Relaxed structures: amorphous Al52Si40Sr8 oxynitride with 11% N

A learned potential made each cell by melting and quenching, and set its density. DFT then relaxed only the atoms.

A cell of the glass (Al15N5O42Si12Sr3), relaxed in r2SCAN:
77
Lattice="10.0395 0 0 0 10.0395 0 0 0 10.0395" pbc="T T T"
O 9.562 4.117 0.416
Si 6.127 8.168 0.473
Al 0.54 5.59 0.582
O 5.404 2.441 0.828
O 3.454 0.987 0.906
Si 5.815 3.997 0.979
O 9.458 6.881 1.004
O 9.019 9.298 1.055
Al 3.166 5.99 1.18
O 6.283 9.741 1.177
O 4.585 4.954 1.393
O 8.72 1.948 1.529
Si 8.748 3.566 1.711
O 6.28 7.182 1.739
Al 5.234 1.035 1.944
O 1.735 5.086 1.97
Al 7.898 0.378 2.073
N 7.137 4.161 2.208
O 3.175 7.422 2.282
Al 9.256 7.997 2.43
Al 2.725 1.157 2.538
Al 6.891 5.984 2.801
O 1.813 2.583 2.924
O 6.706 1.444 3.049
O 9.661 4.081 2.992
Si 1.259 4.056 3.126
O 0.694 7.572 3.334
Si 2.178 8.133 3.278
O 1.831 9.805 3.318
O 4.215 1.003 3.381
O 8.29 9.322 3.438
O 8.217 6.913 3.551
Al 6.911 2.998 3.863
O 6.359 5.678 4.437
Al 7.349 8.259 4.501
O 1.484 4.753 4.597
O 5.639 8.444 4.741
O 2.786 8.24 4.894
O 8.229 3.162 5.014
O 5.547 3.323 5.002
Al 1.638 9.663 5.219
Sr 9.172 5.534 5.383
N 3.991 5.674 5.523
Al 4.358 7.5 5.466
Si 5.515 4.877 5.565
Sr 5.05 0.953 5.721
Si 2.507 4.982 5.897
O 0.151 9.171 5.894
O 2.414 0.94 6.032
O 7.964 0.55 6.246
O 7.87 7.947 6.327
Al 8.553 2.214 6.43
O 2.636 3.485 6.489
Si 8.845 9.314 6.781
O 0.241 2.242 6.941
O 1.595 5.926 6.88
Si 1.875 2.15 7.011
N 6.344 5.172 7.077
O 4.96 7.817 7.229
Al 6.611 7.03 7.654
O 7.728 2.882 7.832
O 2.546 8.145 8.075
O 5.063 2.753 8.18
Si 6.373 3.758 8.151
O 4.358 0.125 8.317
Si 1.592 6.796 8.333
Si 4.072 8.589 8.446
O 9.143 9.513 8.353
O 0.011 7.113 8.489
O 2.295 1.93 8.566
N 7.155 7.758 9.23
Al 3.982 1.638 9.256
Sr 9.891 1.566 9.44
O 6.522 4.44 9.635
Al 8.964 8.093 9.606
N 2.095 6.002 9.714
O 4.575 8.033 9.895

A cell of the glass (Al17N5O44Si12Sr2), relaxed in r2SCAN:
80
Lattice="10.0978 0 0 0 10.0978 0 0 0 10.0978" pbc="T T T"
O 10.031 9.441 0.512
O 2.622 3.061 0.659
Al 3.212 8.293 0.694
N 8.874 6.754 0.777
O 9.869 4.188 1.009
O 4.836 4.708 0.993
Sr 1.191 1.252 1.722
Al 4.006 3.287 1.7
N 3.078 6.743 1.666
O 4.942 1.847 1.787
O 2.52 9.334 1.894
Si 4.335 5.763 2.179
Si 8.929 6.814 2.456
Si 9.771 4 2.647
O 8.793 2.718 2.768
O 5.528 6.527 2.925
O 0.198 7.699 2.858
Al 1.907 7.154 2.997
O 7.329 0.603 3.102
O 3.718 4.424 3.072
Al 5.674 1.094 3.201
O 9.02 5.36 3.157
O 1.066 3.54 3.299
O 7.931 7.879 3.323
O 5.081 9.431 3.275
O 9.792 0.35 3.434
Al 3.317 9.467 3.444
Si 8.576 1.4 3.679
Al 6.077 7.976 3.679
O 2.589 0.866 3.919
Al 9.475 8.843 3.96
O 1.589 5.904 4.17
Al 2.407 4.294 4.338
O 2.73 8.077 4.34
O 5.588 2.083 4.588
O 8.62 1.763 5.242
O 5.754 7.871 5.426
Si 2.719 1.219 5.499
O 2.795 2.871 5.489
Al 2.371 6.758 5.605
O 9.934 8.611 5.565
O 3.194 5.182 5.781
N 4.025 0.338 6.172
Al 5.329 1.678 6.226
O 1.335 0.988 6.338
Al 4.483 8.739 6.535
O 8.315 6.924 6.597
Si 8.156 2.023 6.751
Al 6.64 7.134 6.779
Si 9.723 7.659 6.848
O 7.768 3.594 6.867
O 0.991 6.684 6.885
Al 3.394 3.919 7.006
O 3.266 7.574 6.988
O 6.832 1.179 7.134
O 4.659 2.793 7.408
O 6.243 5.648 7.62
Si 0.924 1.649 7.742
O 9.4 1.767 7.784
O 5.802 8.402 7.806
O 1.683 3.066 8.053
Si 7.321 4.504 8.11
Al 2.257 6.631 8.277
N 9.675 8.447 8.348
N 3.402 5.111 8.56
O 8.683 5.039 8.797
O 1.391 0.596 8.918
Si 0.791 9.203 9.236
O 6.384 3.862 9.261
Al 5.111 5.215 9.319
Sr 5.569 1.51 9.417
O 2.063 8.133 9.393
Al 2.139 4.125 9.462
O 1.021 5.574 9.453
Si 5.767 8.323 9.469
O 5.552 6.82 9.911
Al 8.722 8.391 9.971
O 7.119 9.043 9.973
O 4.516 9.203 9.993
Si 9.593 5.432 10.06

A cell of the glass (Al16N6O43Si13Sr2), relaxed in r2SCAN:
80
Lattice="10.1267 0 0 0 10.1267 0 0 0 10.1267" pbc="T T T"
N 9.044 5.857 0.048
O 1.257 7.025 0.059
O 5.978 5.913 0.381
Al 8.071 2.321 0.496
Si 7.317 9.469 0.6
Al 0.995 2.897 0.728
Si 4.431 6.088 0.664
Si 0.342 5.995 0.932
Al 7.535 6.375 0.913
O 5.656 9.592 1.08
O 7.724 8.058 1.212
Al 3.938 8.953 1.246
N 8.169 0.659 1.288
N 5.104 2.21 1.271
O 1.044 4.559 1.284
O 3.884 4.747 1.45
O 7.815 3.617 1.61
O 4.019 7.283 1.703
O 0.751 1.749 2.139
Si 4.508 3.436 2.227
Al 5.311 0.734 2.327
O 3.511 0.149 2.409
O 0.382 6.654 2.494
Al 9.463 0.62 2.656
O 0.437 9.339 2.704
O 7.406 5.885 2.775
Si 7.274 4.167 2.996
Al 2.287 1.367 3.099
O 3.198 2.929 3.092
O 5.677 3.967 3.257
Si 0.106 7.974 3.474
Sr 2.175 5.199 3.635
O 8.645 8.005 3.791
O 5.969 0.37 3.903
Si 7.431 6.995 4.066
O 8.206 3.679 4.191
O 8.846 0.83 4.293
O 6.1 7.899 4.303
O 1.756 1.269 4.751
O 0.893 7.706 4.885
Si 6.011 9.365 5.035
Al 8.878 4.649 5.428
O 0.483 4.766 5.393
N 7.747 6.073 5.401
Si 8.657 0.522 5.842
O 7.46 9.401 6.067
O 4.84 9.454 6.116
Si 1.202 1.197 6.261
O 2.79 4.17 6.387
O 5.022 2.147 6.535
N 0.011 10.058 6.547
O 5.616 4.856 6.615
Al 0.603 8.253 6.567
O 8.018 1.696 6.8
Si 1.213 4.148 6.761
Si 6.928 5.694 6.818
N 0.487 2.613 6.992
Al 4.351 3.768 7.016
Al 4.186 0.625 7.06
O 2.466 0.758 7.218
O 8.361 4.655 7.336
O 9.349 7.546 7.542
Al 7.742 8.394 7.708
O 6.811 6.933 7.821
O 1.882 7.974 7.779
Al 8.956 2.725 7.991
O 0.81 5.125 7.987
Al 6.015 2.14 8.073
Al 9.446 5.93 8.401
O 4.876 0.866 8.719
O 4.705 3.381 8.707
O 7.403 2.591 9.008
O 7.523 9.427 9.085
Sr 1.02 0.231 9.243
Si 2.465 7.524 9.22
O 3.642 6.408 9.367
Al 4.108 2.141 9.837
O 9.725 2.524 9.754
O 2.948 8.945 9.922
O 2.376 2.138 10.086

A cell of the glass (Al15N5O42Si12Sr3), relaxed in r2SCAN:
77
Lattice="10.0395 0 0 0 10.0395 0 0 0 10.0395" pbc="T T T"
Al 0.794 5.696 -0.001
Si 0.63 2.67 0.274
O 9.071 0.32 0.691
O 4.619 2.839 0.803
Al 7.397 0.507 1.023
O 1.683 1.852 1.216
O 9.356 2.993 1.215
O 6.828 4.156 1.175
N 6.27 9.16 1.166
Al 5.094 4.668 1.34
O 3.132 4.632 1.62
O 3.897 0.419 1.835
Al 3.368 2.063 1.789
O 0.574 5.713 1.835
Si 7.917 3.32 1.914
O 4.131 7.989 2.127
Si 5.032 9.35 2.281
O 7.414 1.822 2.489
Si 2.014 5.108 2.597
O 5.226 5.42 2.937
O 8.441 4.322 3.203
Si 9.759 5.301 3.337
Al 4.219 6.769 3.319
O 3.11 2.545 3.435
Sr 0.397 1.708 3.507
O 2.492 6.358 3.523
O 1.001 4.201 3.56
N 5.752 9.668 3.842
Al 6.697 1.198 4.108
N 9.848 6.612 4.31
O 5.556 2.445 4.6
Si 3.943 2.488 4.814
Al 1.549 7.162 4.915
O 4.539 7.37 4.899
O 8.226 1.408 4.961
Sr 6.289 4.969 5.022
O 6.994 7.438 5.053
Si 5.714 8.487 5.109
O 1.868 8.916 5.058
Al 8.684 7.519 5.382
O 3.853 4.02 5.492
O 9.166 9.14 5.481
O 3.306 1.231 5.614
Si 2.086 0.16 6.063
Si 9.065 0.561 6.1
N 0.671 1.199 6.121
O 2.097 6.067 6.168
O 5.537 9.261 6.514
Si 2.909 4.776 6.618
O 8.977 6.772 6.941
O 9.321 3.765 7.138
Al 0.617 2.694 7.309
O 2.098 3.596 7.284
O 2.693 9.636 7.464
O 8.419 0.672 7.558
O 6.861 5.225 7.577
Al 8.656 5.204 7.723
O 4.08 5.47 7.68
Al 4.44 9.614 7.786
O 5.373 3.367 8.479
Si 5.562 4.956 8.476
Al 8.97 7.627 8.513
O 0.114 8.854 8.784
O 4.499 0.933 8.894
O 0.42 1.78 8.945
O 7.38 8.017 8.922
Al 9.306 0.328 9.005
O 4.437 8.238 8.974
Al 3.703 6.627 9.105
O 9.319 5.984 9.241
Si 5.377 2.118 9.516
O 2.106 6.777 9.692
O 1.184 4.05 9.794
O 6.859 1.678 9.889
N 5.24 5.895 9.891
Al 6.021 7.888 9.919
Sr 2.225 9.356 9.99

A cell of the glass (Al17N5O44Si12Sr2), relaxed in r2SCAN:
80
Lattice="10.0978 0 0 0 10.0978 0 0 0 10.0978" pbc="T T T"
Al 7.333 9.196 0.055
Al 4.676 7.28 0.346
O 7.787 0.719 0.444
Al 0.64 2.532 0.462
O 3.13 6.193 0.513
Al 1.978 7.53 0.891
O 3.44 8.502 0.94
N 2.368 3.039 1.016
N 8.313 7.931 0.985
Al 3.409 4.617 1.179
O 8.271 5.268 1.281
Al 3.83 0.022 1.444
O 5.948 6.6 1.423
O 9.634 2.08 1.752
Si 7.511 6.634 1.769
Si 8.313 1.135 1.942
N 2.351 0.62 2.326
O 5.318 9.893 2.295
O 1.003 8.057 2.406
Si 2.765 2.213 2.54
Al 9.328 8.318 2.502
O 4.361 2.372 2.844
O 3.494 5.012 2.844
O 8.913 9.963 2.827
O 7.265 1.862 2.901
O 8.264 6.908 3.274
Al 2.025 9.263 3.363
O 1.874 3.098 3.659
Si 5.023 9.17 3.742
O 3.538 8.524 3.756
Al 5.755 1.842 3.866
O 6.166 8.082 3.962
Si 2.791 4.421 4.136
Sr 9.874 1.847 4.397
Al 7.117 6.943 4.748
O 1.08 9.813 4.73
O 1.849 5.582 4.798
N 5.224 0.343 4.863
O 6.303 5.48 5.102
O 6.456 2.793 5.215
O 3.741 3.825 5.261
Si 6.559 4.17 5.971
Si 1.873 6.334 6.234
O 8.227 7.154 6.17
O 2.119 7.924 6.168
Si 1.36 9.366 6.271
Si 5.845 9.856 6.291
O 7.478 10.09 6.375
O 5.568 8.236 6.584
O 0.294 2.227 6.703
O 8.048 4.301 6.674
Al 3.685 4.033 6.938
Al 8.415 8.756 6.931
O 0.544 5.889 6.975
O 3.293 5.882 7.02
O 10.049 9.175 6.971
O 2.185 0.41 7.065
Al 8.948 5.744 7.05
O 5.464 4.165 7.298
Al 4.432 7.257 7.515
O 5.34 0.5 7.704
Si 1.513 1.804 7.677
N 2.794 2.891 7.987
Sr 8.448 1.929 8.123
O 3.64 8.544 8.402
O 8.197 8.708 8.668
O 8.697 6.01 8.848
O 5.256 6.397 8.883
Si 4.575 9.761 8.854
Al 5.702 4.689 9
O 0.824 1.464 9.156
O 7.221 3.937 9.364
Al 9.285 7.58 9.532
Al 3.429 2.551 9.635
O 9.799 3.778 9.727
O 0.832 7.603 9.754
O 5.65 8.914 9.812
O 3.996 0.832 9.891
Si 8.53 4.7 9.894
O 4.558 3.895 10.05

A cell of the glass (Al16N6O44Si13Sr3), relaxed in r2SCAN:
82
Lattice="10.247 0 0 0 10.247 0 0 0 10.247" pbc="T T T"
O 1.803 8.931 0.018
Si 2.965 3.412 0.07
O 2.474 6.263 0.088
N 1.289 3.63 0.291
Al 0.891 5.557 0.323
O 6.845 3.957 0.852
O 4.004 3.983 1.2
O 6.205 8.632 1.222
Al 7.901 8.91 1.27
Si 2.119 8.804 1.646
Al 7.862 1.869 1.725
O 9.364 2.684 1.713
O 5.301 6.225 1.68
Si 0.466 3.564 1.844
O 3.633 8.236 1.843
O 8.226 0.199 2.125
Al 5.543 4.433 2.055
N 0.33 5.242 2.098
Si 5.187 7.806 2.12
O 1.947 0.073 2.18
O 1.223 7.761 2.518
O 8.77 8.093 2.601
O 6.499 2.178 2.808
Al 9.992 6.807 2.809
O 1.427 2.787 2.907
Sr 2.928 5.672 3.1
Al 1.409 1.136 3.417
O 5.421 8.08 3.686
Al 8.7 9.688 3.669
O 5.242 4.62 3.771
O 10.242 0.325 4.17
Si 6.189 1.683 4.327
O 4.664 1.089 4.533
O 9.493 6.205 4.506
O 7.181 0.378 4.648
O 2.179 1.397 5.068
O 10.061 3.403 5.21
Al 4.751 8.331 5.237
O 3.414 7.19 5.286
O 6.417 2.79 5.435
Si 10.168 4.969 5.42
N 8.697 8.897 5.364
Al 5.585 4.32 5.482
O 1.433 5.595 5.501
O 0.906 8.141 5.624
Si 3.629 0.988 5.799
Al 0.075 9.755 5.822
Al 9.415 7.372 6.007
Al 0.842 2.246 6.105
Si 2.041 7.03 6.109
Si 7.35 9.655 6.087
O 4.008 4.438 6.28
O 3.722 9.653 6.28
N 6.063 8.652 6.468
O 6.632 5.182 6.66
O 9.284 5.506 6.766
O 0.414 0.777 6.963
N 3.788 1.897 7.193
O 1.589 3.38 7.158
O 7.768 0.372 7.318
Si 3.187 3.521 7.303
Si 7.876 5.23 7.646
O 9.562 8 7.63
O 2.006 7.02 7.684
Al 4.891 9.15 7.76
O 8.114 3.953 8.649
O 7.676 6.522 8.636
O 5.555 0.171 8.83
Al 4.616 1.669 8.806
O 3.389 4.104 8.841
O 4.148 8.017 8.801
O 5.724 3.003 8.931
Al 7.382 0.138 8.992
Si 8.937 7.603 9.05
Al 2.493 7.619 9.248
Sr 5.055 5.872 9.419
Sr 0.934 0.974 9.541
Si 7.1 3.197 9.683
N 8.373 9.038 9.778
O 9.94 6.684 9.932
O 3.297 1.822 9.989
O 7.64 1.663 10.095
